Relaxed structures: P63/mmc Mg(10-10) on P6/mmm MgB2(10-11)

8 cells of Mg(10-10) on 10 of MgB2(10-11), with [1-210] along [01-1-1]; the film is strained by +1.2% and +1.0% in the plane and −0.6% along its normal. The learned potential PET-MAD placed the film on the substrate, for up to three pairs of terminations. DFT then relaxed up to 6 Å on each side of the interface, with the rest of the substrate held and the rest of the film rigid, and the same atoms of each slab alone.

The interface (B120Mg140), relaxed in r2SCAN+rVV10:
260
Lattice="-4.6013 4.3872 0 -16.8713 -13.1615 0 0 0 38.4" pbc="T T F"
B -16.87 -10.354 7.081
B -13.803 -10.354 7.081
B -15.336 -5.967 7.081
B -12.269 -5.967 7.081
B -9.201 -5.967 7.081
B -10.735 -1.58 7.081
B -7.668 -1.58 7.081
B -4.6 -1.58 7.081
B -6.134 2.808 7.081
B -3.066 2.808 7.081
Mg -19.943 -7.955 7.21
Mg -16.875 -7.955 7.21
Mg -13.808 -7.955 7.21
Mg -10.74 -7.955 7.21
Mg -12.274 -3.567 7.21
Mg -9.207 -3.567 7.21
Mg -6.139 -3.567 7.21
Mg -7.673 0.82 7.21
Mg -4.605 0.82 7.21
Mg -1.538 0.82 7.21
B -18.405 -9.904 7.421
B -15.337 -9.904 7.421
B -16.871 -5.517 7.421
B -13.804 -5.517 7.421
B -10.736 -5.517 7.421
B -7.669 -5.517 7.421
B -9.202 -1.13 7.421
B -6.135 -1.13 7.421
B -3.067 -1.13 7.421
B -4.601 3.257 7.421
B -18.405 -8.826 8.994
B -15.337 -8.826 8.994
B -12.27 -8.826 8.994
B -13.804 -4.439 8.994
B -10.736 -4.439 8.994
B -7.668 -4.439 8.994
B -9.202 -0.052 8.994
B -6.135 -0.052 8.994
B -3.067 -0.052 8.994
B -4.601 4.335 8.994
Mg -16.873 -10.802 9.434
Mg -18.407 -6.415 9.434
Mg -15.339 -6.415 9.434
Mg -12.272 -6.415 9.434
Mg -9.204 -6.415 9.434
Mg -10.738 -2.028 9.434
Mg -7.671 -2.028 9.434
Mg -4.603 -2.028 9.434
Mg -6.137 2.359 9.434
Mg -3.069 2.359 9.434
B -19.939 -8.356 9.675
B -16.871 -8.356 9.675
B -13.804 -8.356 9.675
B -10.736 -8.356 9.675
B -12.27 -3.969 9.675
B -9.203 -3.969 9.675
B -6.135 -3.969 9.675
B -7.669 0.418 9.675
B -4.601 0.418 9.675
B -1.534 0.418 9.675
B -18.405 -11.68 11.105
B -15.337 -11.68 11.105
B -16.871 -7.293 11.105
B -13.803 -7.293 11.105
B -10.736 -7.293 11.105
B -12.27 -2.906 11.105
B -9.202 -2.906 11.105
B -6.135 -2.906 11.105
B -7.668 1.482 11.105
B -4.601 1.482 11.105
Mg -18.407 -9.208 11.472
Mg -15.339 -9.208 11.472
Mg -12.272 -9.208 11.472
Mg -13.806 -4.821 11.472
Mg -10.738 -4.821 11.472
Mg -7.671 -4.821 11.472
Mg -9.205 -0.434 11.472
Mg -6.137 -0.434 11.472
Mg -3.07 -0.434 11.472
Mg -4.603 3.953 11.472
B -16.871 -11.139 11.799
B -18.405 -6.751 11.799
B -15.338 -6.751 11.799
B -12.27 -6.751 11.799
B -9.203 -6.751 11.799
B -10.736 -2.364 11.799
B -7.669 -2.364 11.799
B -4.601 -2.364 11.799
B -6.135 2.023 11.799
B -3.068 2.023 11.799
B -19.939 -10.066 13.209
B -16.871 -10.066 13.209
B -13.804 -10.066 13.209
B -15.338 -5.679 13.209
B -12.27 -5.679 13.209
B -9.203 -5.679 13.209
B -10.736 -1.292 13.209
B -7.669 -1.292 13.209
B -4.601 -1.292 13.209
B -6.135 3.095 13.209
Mg -19.94 -7.599 13.56
Mg -16.866 -7.6 13.573
Mg -13.803 -7.608 13.58
Mg -10.739 -7.612 13.575
Mg -12.273 -3.222 13.563
Mg -9.202 -3.215 13.559
Mg -6.131 -3.213 13.569
Mg -7.671 1.169 13.576
Mg -4.608 1.166 13.574
Mg -1.54 1.17 13.564
B -18.408 -9.522 13.92
B -15.335 -9.525 13.936
B -12.267 -9.532 13.94
B -13.807 -5.149 13.937
B -10.74 -5.146 13.924
B -7.669 -5.139 13.92
B -9.201 -0.753 13.934
B -6.138 -0.755 13.938
B -3.076 -0.755 13.935
B -4.608 3.635 13.923
B -16.88 -12.838 15.332
B -18.405 -8.444 15.328
B -10.736 -4.076 15.329
B -7.667 -4.069 15.321
B -15.332 -8.463 15.368
B -12.263 -8.481 15.376
B -13.803 -4.089 15.36
B -9.204 0.31 15.358
B -6.143 0.304 15.367
B -3.082 0.31 15.357
Mg -16.868 -10.385 15.64
Mg -9.202 -6.015 15.631
Mg -10.729 -1.625 15.635
Mg -3.081 2.77 15.632
Mg -13.797 -10.397 15.685
Mg -15.334 -6.022 15.705
Mg -12.276 -6.019 15.659
Mg -7.668 -1.628 15.678
Mg -4.611 -1.624 15.694
Mg -6.157 2.769 15.656
B -19.953 -7.935 16.012
B -12.27 -3.568 16.026
B -9.207 -3.563 16.011
B -6.136 -3.551 16.04
B -1.55 0.832 16.029
B -13.794 -7.962 16.078
B -10.727 -7.97 16.064
B -16.867 -7.937 16.053
B -7.678 0.822 16.067
B -4.614 0.818 16.06
B -15.354 -11.255 17.537
B -18.421 -11.224 17.483
B -13.781 -6.879 17.545
B -10.703 -6.854 17.517
B -12.255 -2.463 17.487
B -9.206 -2.509 17.528
B -7.68 1.922 17.532
B -4.607 1.929 17.511
Mg -18.429 -8.783 17.645
B -16.87 -6.908 17.589
Mg -7.667 -4.424 17.649
B -6.148 -2.506 17.552
Mg -10.78 -4.441 17.71
Mg -0.067 -0.04 17.709
Mg -15.307 -8.857 17.812
Mg -12.262 -8.845 17.824
Mg -13.8 -4.423 17.828
Mg -9.197 -0.086 17.787
Mg -6.178 -0.045 17.807
Mg -3.106 -0.015 17.833
B -16.89 -10.797 18.064
B -12.23 -6.388 18.086
B -9.158 -6.374 18.052
B -10.723 -2.046 18.061
B -6.142 2.403 18.09
B -3.064 2.411 18.057
B -18.419 -6.475 18.224
B -15.328 -6.447 18.239
B -7.688 -2.087 18.2
B -4.635 -2.033 18.201
Mg -15.649 -11.904 19.89
Mg -18.385 -10.348 19.942
Mg -13.527 -7.043 19.937
Mg -9.346 -3.368 19.923
Mg -7.591 1.869 19.927
Mg -16.857 -7.653 20.011
Mg -10.446 -6.527 19.994
Mg -6.115 -3.184 19.956
Mg -12.016 -1.583 20.018
Mg -4.429 2.291 19.952
Mg -15.494 -5.103 20.406
Mg -5.077 -0.552 20.482
Mg -12.345 -4.354 20.606
Mg -8.052 -0.899 20.578
Mg -1.724 0.046 20.639
Mg -13.954 -9.731 20.699
Mg -16.774 -9.759 22.449
Mg -7.59 -4.058 22.52
Mg -19.147 -7.608 22.598
Mg -9.961 -1.956 22.58
Mg -5.998 1.805 22.555
Mg -11.251 -7.867 22.665
Mg -13.54 -5.846 22.749
Mg -3.61 -0.309 22.845
Mg -4.47 -3.35 23.026
Mg -16.406 -6.605 23.207
Mg -2.921 2.62 23.164
Mg -10.534 -4.925 23.251
Mg -12.861 -2.707 23.264
Mg -6.721 -1.151 23.363
Mg -0.605 0.424 23.414
Mg -14.086 -8.806 23.539
Mg -15.873 -10.751 25.28
Mg -18.174 -8.558 25.28
Mg -12.231 -6.912 25.28
Mg -14.531 -4.719 25.28
Mg -8.588 -3.074 25.28
Mg -2.645 -1.429 25.28
Mg -10.889 -0.88 25.28
Mg -4.945 0.765 25.28
Mg -12.902 -9.929 26.182
Mg -15.202 -7.735 26.182
Mg -9.259 -6.09 26.182
Mg -11.56 -3.896 26.182
Mg -5.616 -2.251 26.182
Mg -7.917 -0.058 26.182
Mg -1.974 1.588 26.182
Mg -4.274 3.781 26.182
Mg -17.023 -9.652 28.037
Mg -11.08 -8.007 28.037
Mg -19.324 -7.459 28.037
Mg -13.381 -5.813 28.037
Mg -7.437 -4.168 28.037
Mg -9.738 -1.975 28.037
Mg -3.795 -0.329 28.037
Mg -6.095 1.864 28.037
Mg -14.053 -8.832 28.858
Mg -16.354 -6.638 28.858
Mg -10.41 -4.993 28.858
Mg -4.467 -3.348 28.858
Mg -12.711 -2.8 28.858
Mg -6.768 -1.155 28.858
Mg -0.824 0.491 28.858
Mg -3.125 2.684 28.858
Mg -15.875 -10.75 30.803
Mg -18.176 -8.557 30.803
Mg -12.233 -6.911 30.803
Mg -14.533 -4.718 30.803
Mg -8.59 -3.073 30.803
Mg -2.647 -1.428 30.803
Mg -10.891 -0.879 30.803
Mg -4.947 0.766 30.803
Mg -12.903 -9.928 31.52
Mg -15.204 -7.734 31.52
Mg -9.261 -6.089 31.52
Mg -11.561 -3.896 31.52
Mg -5.618 -2.25 31.52
Mg -7.919 -0.057 31.52
Mg -1.975 1.588 31.52
Mg -4.276 3.782 31.52

The strained slab of P63/mmc Mg(10-10) alone (Mg80), relaxed in r2SCAN+rVV10:
80
Lattice="-4.6013 4.3872 0 -16.8713 -13.1615 0 0 0 25.6" pbc="T T F"
Mg -15.855 -10.734 7.014
Mg -18.157 -8.542 7.014
Mg -12.213 -6.896 7.014
Mg -14.512 -4.701 7.012
Mg -8.569 -3.056 7.015
Mg -2.626 -1.412 7.014
Mg -10.87 -0.862 7.014
Mg -4.927 0.782 7.013
Mg -12.885 -9.911 7.726
Mg -15.185 -7.719 7.726
Mg -9.241 -6.073 7.726
Mg -11.541 -3.879 7.725
Mg -5.598 -2.233 7.726
Mg -7.899 -0.041 7.726
Mg -1.956 1.603 7.726
Mg -4.258 3.797 7.726
Mg -17.007 -9.641 9.675
Mg -11.064 -7.996 9.675
Mg -19.307 -7.447 9.674
Mg -13.365 -5.802 9.676
Mg -7.42 -4.159 9.677
Mg -9.723 -1.963 9.675
Mg -3.777 -0.318 9.675
Mg -6.078 1.874 9.675
Mg -14.036 -8.817 10.492
Mg -16.337 -6.624 10.492
Mg -10.394 -4.979 10.491
Mg -4.45 -3.333 10.491
Mg -12.694 -2.786 10.49
Mg -6.75 -1.139 10.491
Mg -0.806 0.507 10.491
Mg -3.107 2.7 10.491
Mg -15.856 -10.738 12.347
Mg -18.157 -8.544 12.347
Mg -12.214 -6.899 12.347
Mg -14.514 -4.705 12.347
Mg -8.571 -3.06 12.347
Mg -2.628 -1.415 12.347
Mg -10.872 -0.867 12.347
Mg -4.928 0.779 12.347
Mg -12.885 -9.915 13.249
Mg -15.185 -7.722 13.249
Mg -9.242 -6.076 13.249
Mg -11.543 -3.883 13.249
Mg -5.599 -2.238 13.249
Mg -7.9 -0.044 13.249
Mg -1.957 1.601 13.249
Mg -4.257 3.795 13.249
Mg -17.006 -9.639 15.104
Mg -11.063 -7.994 15.104
Mg -19.307 -7.445 15.104
Mg -13.364 -5.8 15.104
Mg -7.42 -4.155 15.104
Mg -9.721 -1.961 15.104
Mg -3.778 -0.316 15.104
Mg -6.078 1.878 15.104
Mg -14.036 -8.819 15.925
Mg -16.337 -6.625 15.925
Mg -10.393 -4.98 15.925
Mg -4.45 -3.335 15.925
Mg -12.694 -2.786 15.925
Mg -6.75 -1.141 15.925
Mg -0.807 0.504 15.925
Mg -3.108 2.698 15.925
Mg -15.858 -10.737 17.87
Mg -18.159 -8.543 17.87
Mg -12.215 -6.898 17.87
Mg -14.516 -4.704 17.87
Mg -8.573 -3.059 17.87
Mg -2.63 -1.414 17.87
Mg -10.873 -0.866 17.87
Mg -4.93 0.78 17.87
Mg -12.886 -9.914 18.588
Mg -15.187 -7.721 18.588
Mg -9.244 -6.076 18.588
Mg -11.544 -3.882 18.588
Mg -5.601 -2.237 18.588
Mg -7.902 -0.043 18.588
Mg -1.958 1.602 18.588
Mg -4.259 3.795 18.588
